Relaxed structures: amorphous Co51Fe28B21

A learned potential made each cell by melting and quenching, and DFT then relaxed it at 0 K.

A cell of the glass, with its volume free (21 B, 51 Co and 28 Fe atoms), relaxed in r2SCAN:
100
Lattice="9.9974 0 0 0 9.9974 0 0 0 9.9974" pbc="T T T"
Co 5.863 2.082 0.231
Co 9.11 7.363 0.231
B 2.68 9.032 0.172
Co 8.273 1.512 0.529
Fe 2.585 4.96 0.478
Fe 4.699 6.381 0.458
Co 2.472 2.3 0.643
Co 0.251 3.461 0.867
Co 0.431 0.944 1.005
Co 4.717 9.138 1.021
Fe 8.227 5.46 1.143
Fe 0.738 8.672 1.134
B 4.389 1.211 1.446
Fe 4.448 3.643 1.413
Co 6.797 7.721 1.398
Fe 2.815 7.417 1.498
Co 0.766 6.127 1.641
Fe 7.309 3.386 1.791
Co 8.524 9.369 1.77
Co 2.583 0.089 1.889
Fe 6.533 0.566 2.053
Co 5.902 5.272 2.349
B 3.876 5.595 2.312
Fe 2.08 4.268 2.708
Co 8.759 1.862 2.821
Co 1.195 2.134 2.761
Co 4.852 7.581 2.878
Co 3.448 2.143 2.972
Co 9.565 4.319 2.978
Fe 8.864 7.041 3.085
B 3.146 8.654 3.15
Co 5.749 2.511 3.298
Fe 0.187 0.104 3.402
Co 4.623 0.059 3.443
B 7.679 5.142 3.353
Co 1.199 8.117 3.498
B 6.687 6.673 3.609
Co 6.849 8.704 3.643
B 0.69 5.971 3.665
Co 2.75 6.39 3.742
B 8.1 0.242 3.781
B 4.789 6.001 3.994
Fe 4.109 4.066 4.337
Fe 2.316 0.512 4.431
Co 7.799 3.243 4.515
B 2.36 2.754 4.63
Co 0.304 2.748 4.76
Co 8.957 8.668 4.939
Co 6.6 0.854 5
Co 1.498 4.686 5.004
Fe 6.287 5.071 5.104
Fe 9.013 5.178 5.102
Co 3.389 8.362 5.068
Fe 4.195 1.767 5.353
Co 5.577 7.367 5.353
B 5.074 9.527 5.37
B 6.001 2.872 5.468
Co 0.521 6.944 5.475
Co 9.084 1.077 5.578
B 6.788 8.911 5.618
Fe 3.686 5.948 5.944
Co 1.04 9.306 5.984
B 7.511 2.175 6.227
Fe 7.799 7.056 6.318
Co 2.792 3.62 6.572
Co 1.528 1.6 6.672
Co 5.026 4.011 6.942
Co 3.448 9.925 6.912
Fe 9.722 3.533 6.982
Co 7.402 4.165 7.028
B 9.423 5.797 7.034
Co 2.414 7.665 7.056
Co 7.917 9.561 7.08
Co 1.402 5.559 7.206
B 9.858 0.314 7.409
Co 5.669 1.505 7.37
B 3.663 1.894 7.395
Fe 5.593 8.885 7.435
Fe 5.67 6.347 7.732
Fe 9.857 7.799 7.758
Fe 7.994 1.642 8.103
B 6.314 3.056 8.436
Co 3.477 5.492 8.363
Co 8.101 5.761 8.524
B 2.4 1.714 8.597
Co 1.604 9.718 8.58
Co 1.724 3.662 8.661
Co 7.524 7.986 8.687
Co 3.812 8.073 8.842
Fe 0.275 1.878 8.877
Co 4.113 3.13 8.938
Fe 4.02 0.613 9.307
Fe 0.204 5.303 9.298
Fe 1.668 7.185 9.348
Co 9.122 9.668 9.289
Fe 8.267 3.575 9.423
Co 6.603 9.949 9.495
B 5.731 8.021 9.557
Co 6.094 4.6 9.669
B 6.748 6.496 9.81

A cell of the glass, with its volume free (21 B, 51 Co and 28 Fe atoms), relaxed in r2SCAN:
100
Lattice="10.0011 0 0 0 10.0011 0 0 0 10.0011" pbc="T T T"
Fe 3.439 3.353 0.238
B 5.497 3.989 0.274
Co 5.308 1.959 0.373
B 0.481 6.442 0.404
Fe 8.483 6.941 0.51
Fe 2.496 7.318 0.599
Co 9.36 3.22 0.677
Co 1.523 4.716 0.68
Fe 3.917 9.355 0.691
Co 6.27 9.835 0.825
Co 1.389 9.878 0.847
Co 7.55 1.923 0.987
Fe 7.282 4.785 0.996
Fe 4.377 5.626 1.029
Co 6.298 7.456 1.133
Fe 1.388 2.253 1.284
B 9.588 1.099 1.442
Fe 8.619 9.27 1.358
Co 9.517 5.37 1.907
Co 0.479 7.8 1.956
Co 3.458 1.416 2.073
Fe 5.491 3.577 2.307
B 9.623 2.308 2.626
Co 2.919 3.683 2.617
B 4.599 9.542 2.605
Co 2.251 5.984 2.664
Fe 5.764 1.207 2.773
Fe 4.5 7.377 2.785
Fe 2.547 8.875 2.836
Fe 8.022 3.531 2.857
Co 6.589 5.96 2.977
Co 6.684 8.923 2.973
Co 8.156 1.012 3.102
Fe 8.479 7.266 3.123
Fe 0.684 0.542 3.276
Fe 0.657 3.782 3.487
B 8.794 9.195 3.502
Co 4.344 5.22 3.745
B 8.606 5.167 3.803
B 3.817 0.62 3.901
Co 0.441 6.125 4.048
B 6.781 2.5 4.087
Co 0.585 8.353 4.335
Fe 4.648 2.725 4.403
Co 2.329 2.002 4.498
Co 4.878 8.982 4.553
Fe 6.665 4.435 4.735
Co 2.813 7.18 4.768
Co 6.697 0.722 5.012
Fe 8.869 2.328 5.046
Co 2.417 4.657 4.955
Co 2.518 9.592 5.123
Co 5.453 6.69 5.225
Co 7.288 8.477 5.156
Co 9.129 0.01 5.258
Co 8.041 6.366 5.358
B 0.939 0.883 5.502
Co 9.336 4.537 5.748
Co 4.326 0.975 5.896
B 9.283 7.904 5.886
B 3.22 2.88 6.228
Co 4.667 4.365 6.158
Co 1.058 3.063 6.261
B 3.662 6.165 6.325
Co 0.833 6.419 6.254
Fe 6.471 2.643 6.465
B 7.946 1.165 6.699
Co 4.117 8.376 6.666
Fe 0.951 8.859 6.795
Co 2.345 1.131 7.126
Co 7.05 4.964 7.118
B 2.419 7.301 7.053
Fe 6.084 9.861 7.143
Co 9.957 1.136 7.229
B 5.262 6.081 7.213
Co 6.7 7.521 7.18
Co 2.559 4.594 7.4
Fe 8.519 9.25 7.383
B 0.453 4.733 7.547
Fe 8.835 3.115 7.697
Fe 8.916 6.796 7.764
B 4.038 0.071 7.86
Fe 4.549 2.263 7.968
Co 3.723 6.646 8.4
Co 4.746 4.54 8.557
Co 1.303 6.351 8.626
Co 2.509 8.839 8.591
B 1.175 0.441 8.715
Co 7.176 1.198 8.683
Co 1.097 2.872 8.785
Co 6.954 3.489 9.03
Co 5.129 8.347 8.971
B 5.218 0.439 9.103
Co 9.227 4.986 9.234
Fe 6.439 6.115 9.15
Co 7.485 8.608 9.251
B 2.916 5.202 9.366
Fe 0.167 8.439 9.357
Co 9.338 0.793 9.52
Co 3.001 1.16 9.498

A cell of the glass, with its volume free (21 B, 51 Co and 28 Fe atoms), relaxed in r2SCAN:
100
Lattice="10.0061 0 0 0 10.0061 0 0 0 10.0061" pbc="T T T"
Co 6.054 4.927 0.213
Co 9.598 7.243 0.168
Co 0.66 4.827 0.343
B 7.825 8.84 0.294
Fe 5.369 9.482 0.548
Fe 2.136 6.617 0.713
Co 4.742 6.93 0.684
Fe 8.302 4.946 0.8
Fe 0.388 2.605 0.93
Fe 3.797 4.612 0.903
Fe 9.527 10.002 0.941
Fe 1.829 0.764 1.106
Co 7.068 7.279 1.176
B 1.075 8.549 1.244
B 6.063 1.352 1.32
Fe 3.17 8.732 1.269
Fe 7.975 2.307 1.429
B 2.447 3.015 1.394
Co 4.032 1.769 1.537
B 9.916 5.863 1.884
Co 5.938 3.37 2.069
Co 7.454 9.764 2.149
Co 1.695 4.604 2.471
Fe 9.561 7.886 2.485
Co 5.636 5.69 2.638
Fe 5.282 8.239 2.731
Fe 9.555 3.848 2.797
B 1.702 7.743 2.8
Fe 3.362 6.442 2.898
Co 9.595 1.426 3.028
Co 8.082 5.898 2.956
Fe 3.565 0.083 3.138
Co 1.978 2.154 3.131
Co 3.777 3.85 3.063
B 7.638 8.015 3.14
Co 1.232 9.652 3.081
Co 5.746 1.083 3.303
B 3.989 2.007 3.67
Fe 0.642 6.098 3.82
Co 7.554 2.949 3.871
B 7.624 0.877 4.038
B 6.602 7.006 4.057
Co 9.028 9.454 4.263
B 4.618 4.977 4.386
Co 6.508 9.073 4.538
Co 3.092 8.409 4.564
Fe 5.423 3.053 4.775
Co 8.907 4.705 4.848
Co 0.881 3.434 4.907
Co 6.646 5.156 4.882
Co 2.647 5.324 4.916
Co 4.795 6.899 4.926
Fe 8.621 7.136 4.939
Co 1.447 0.911 5.058
Fe 0.886 8.169 5.135
Co 9.031 1.679 5.334
Co 3.164 3.022 5.306
Fe 4.221 0.768 5.486
Co 6.598 1.19 5.953
Co 6.772 7.166 6.237
Co 0.566 5.895 6.283
Co 8.031 9.201 6.391
Co 4.729 4.914 6.481
Co 4.998 8.74 6.506
Fe 7.069 3.537 6.586
B 8.221 5.573 6.583
Fe 2.964 6.9 6.675
B 0.497 1.986 6.766
Co 9.344 3.713 6.796
Co 0.319 9.802 6.832
Fe 2.668 9.371 6.963
Co 2.425 1.697 7.182
Co 2.389 4.306 7.174
B 1.102 7.896 7.248
Co 4.643 2.601 7.265
B 5.124 6.878 7.371
Fe 9.038 7.401 7.541
Fe 8.625 1.575 7.653
B 7.106 0.161 7.789
B 6.505 1.922 8.024
Co 6.723 5.648 7.99
Co 5.146 0.345 8.085
B 5.768 3.958 8.34
Fe 0.664 3.353 8.536
Co 9.114 5.286 8.536
Co 1.356 6.305 8.484
Co 6.614 8.251 8.623
Fe 4.119 5.556 8.678
Co 8.94 9.394 8.713
Fe 3.877 8.091 8.799
Co 0.847 1.051 8.871
Co 7.722 3.31 9.074
B 2.33 4.748 9.223
Co 1.407 8.73 9.201
Fe 3.308 0.499 9.3
Co 2.853 2.816 9.416
B 7.723 6.582 9.419
B 9.05 1.697 9.646
Co 7.228 0.76 9.713
Co 5.362 2.481 9.7

A cell of the glass, with its volume free (21 B, 51 Co and 28 Fe atoms), relaxed in r2SCAN:
100
Lattice="10.0097 0 0 0 10.0097 0 0 0 10.0097" pbc="T T T"
Fe 3.932 2.39 0.133
Co 7.882 4.452 0.225
Co 5.863 0.536 0.257
Co 5.928 6.593 0.595
Co 0.011 3.346 0.751
Fe 0.867 9.707 0.866
Fe 8.44 9.8 0.918
Co 3.466 0.105 0.969
Co 2.39 4.149 1.045
Co 6.046 2.935 1.139
Fe 8.139 7.144 1.147
Co 1.801 1.866 1.358
Co 4.615 4.761 1.54
Fe 0.589 7.46 1.455
B 7.184 1.316 1.672
Co 3.212 6.817 1.662
B 2.396 8.55 1.662
B 1.409 5.638 1.888
Co 6.485 8.756 1.905
Co 9.727 1.243 2.307
Co 8.215 3.064 2.268
Co 6.806 5.132 2.253
Co 9.247 5.435 2.281
Fe 5.257 0.817 2.526
B 3.113 0.941 2.716
Co 3.57 2.914 2.701
Co 5.297 6.948 2.918
Fe 0.854 3.855 2.973
Fe 9.162 8.57 3.128
Co 3.826 8.844 3.094
Co 1.519 9.692 3.14
Co 5.771 2.97 3.441
Co 3.019 5.177 3.414
Co 7.712 0.627 3.469
Fe 1.282 6.755 3.724
Fe 1.669 1.912 4.058
Fe 7.452 6.956 4.112
B 3.569 7.14 4.242
Co 9.334 2.526 4.333
Fe 7.595 4.241 4.25
Fe 6.09 9.06 4.294
Co 5.329 5.13 4.385
Fe 4.005 1.065 4.564
B 6.078 1.159 4.583
Co 9.465 5.468 4.659
Co 9.885 0.115 4.891
Co 3.703 3.489 5.045
B 8.076 9.115 4.988
B 4.018 8.738 5.155
Co 1.959 8.366 5.323
B 1.751 0.393 5.423
Fe 1.287 4.099 5.465
Co 5.216 7.166 5.618
Co 9.44 7.748 5.609
Co 6.049 2.857 5.742
B 0.952 6.334 5.841
Co 7.725 1.067 5.903
Fe 3.036 6.053 5.953
B 3.192 9.904 6.24
Co 5.233 0.017 6.34
Co 8.673 3.552 6.266
Co 2.697 1.86 6.448
Fe 7.081 5.625 6.377
Fe 0.33 1.811 6.578
Co 7.11 8.31 6.686
Co 4.947 4.783 6.758
B 2.991 3.859 6.965
Co 9.407 5.685 7.036
Co 3.597 8.23 7.252
Fe 9.039 9.63 7.365
Co 1.562 5.08 7.622
Co 1.102 7.458 7.577
B 8.847 7.538 7.596
Fe 1.53 9.873 7.624
Co 4.562 2.629 7.66
B 8.588 1.71 7.78
Fe 7.041 3.081 7.822
B 5.494 8.781 7.94
Fe 6.668 0.688 8.044
Co 5.207 6.665 8.121
B 8.084 4.707 8.162
B 3.003 6.528 8.201
Fe 3.935 0.412 8.446
Co 9.596 3.43 8.436
Fe 1.972 2.562 8.607
Co 7.52 6.495 8.675
Co 3.476 4.59 8.928
Co 0.076 1.102 9.185
B 5.844 2.271 9.243
Fe 5.748 4.522 9.261
Co 9.697 8.348 9.315
Fe 7.164 8.64 9.286
B 1.214 4.315 9.41
Fe 9.661 5.796 9.442
Fe 2.41 8.424 9.478
B 2.171 0.736 9.573
Co 1.865 6.176 9.844
B 4.003 6.353 9.817
Co 4.766 8.433 9.836
Co 7.972 1.988 9.865
